Relaxed structures from a DFT study of ZnMe2 adsorbed on bare Cu(111)

They can include metastable forms and reference structures, such as a clean host or a free molecule. Learned potentials proposed many of the starting structures, and made any amorphous part.

A slab (C2Cu64H6Zn), relaxed in vdW-DF2 with the first 32 atoms held:
73
Lattice="10.6168 0 0 -5.3084 9.1944 0 0 0 28.4661" pbc="T T F"
Cu 0 1.533 5.271
Cu 2.655 1.533 5.271
Cu 5.308 1.533 5.271
Cu 7.963 1.533 5.271
Cu -1.327 3.831 5.271
Cu 1.327 3.831 5.271
Cu 3.981 3.831 5.271
Cu 6.636 3.831 5.271
Cu -2.655 6.13 5.271
Cu 0 6.13 5.271
Cu 2.655 6.13 5.271
Cu 5.308 6.13 5.271
Cu -3.981 8.428 5.271
Cu -1.327 8.428 5.271
Cu 1.327 8.428 5.271
Cu 3.981 8.428 5.271
Cu 1.327 0.766 7.439
Cu 3.981 0.766 7.439
Cu 6.636 0.766 7.439
Cu 9.289 0.766 7.439
Cu 0 3.065 7.439
Cu 2.655 3.065 7.439
Cu 5.308 3.065 7.439
Cu 7.963 3.065 7.439
Cu -1.327 5.363 7.439
Cu 1.327 5.363 7.439
Cu 3.981 5.363 7.439
Cu 6.636 5.363 7.439
Cu -2.655 7.662 7.439
Cu 0 7.662 7.439
Cu 2.655 7.662 7.439
Cu 5.308 7.662 7.439
Cu 2.639 0.016 9.591
Cu 5.286 0.043 9.626
Cu 7.934 0.017 9.58
Cu 10.592 0.013 9.585
Cu 1.306 2.312 9.589
Cu 3.985 2.297 9.618
Cu 6.586 2.297 9.627
Cu 9.26 2.321 9.592
Cu -0.021 4.609 9.566
Cu 2.632 4.609 9.59
Cu 5.287 4.602 9.591
Cu 7.939 4.603 9.572
Cu -1.344 6.913 9.571
Cu 1.293 6.91 9.592
Cu 3.958 6.911 9.586
Cu 6.622 6.903 9.592
Cu -0.022 1.544 11.744
Cu 2.611 1.538 11.722
Cu 7.964 1.537 11.722
Cu 1.306 3.843 11.741
Cu 3.955 3.865 11.721
Cu 6.623 3.865 11.722
Cu 2.634 6.144 11.745
Cu 5.287 6.15 11.74
Cu -4.009 8.437 11.74
Cu -1.363 8.422 11.721
Cu 1.324 8.425 11.723
Cu 3.965 8.438 11.745
Cu -1.343 3.838 11.755
Cu -2.676 6.142 11.769
Cu -0.014 6.14 11.754
Cu 5.286 1.545 12.04
Zn -1.309 5.356 13.851
C 5.25 1.562 14.077
H 5.18 0.531 14.422
H 6.175 2.018 14.425
H 4.39 2.136 14.416
C -1.334 5.379 15.852
H -0.635 4.63 16.224
H -2.342 5.151 16.198
H -1.038 6.369 16.2

The free adsorbate (C2H6Zn), relaxed in rev-vdW-DF2:
9
C2H6Zn
Zn 0.001 0 0
C 0.37 0.542 -1.815
H -0.528 0.961 -2.292
H 0.707 -0.311 -2.421
H 1.157 1.31 -1.845
C -0.37 -0.542 1.815
H -0.965 -1.467 1.837
H 0.561 -0.727 2.369
H -0.934 0.235 2.351

The free adsorbate (C2H6Zn), relaxed in vdW-DF2:
9
C2H6Zn
Zn 0 0 0
C 0.378 0.553 -1.852
H -0.544 0.839 -2.363
H 0.841 -0.263 -2.409
H 1.057 1.408 -1.866
C -0.378 -0.553 1.852
H -1.08 -1.389 1.867
H 0.54 -0.867 2.354
H -0.814 0.272 2.418
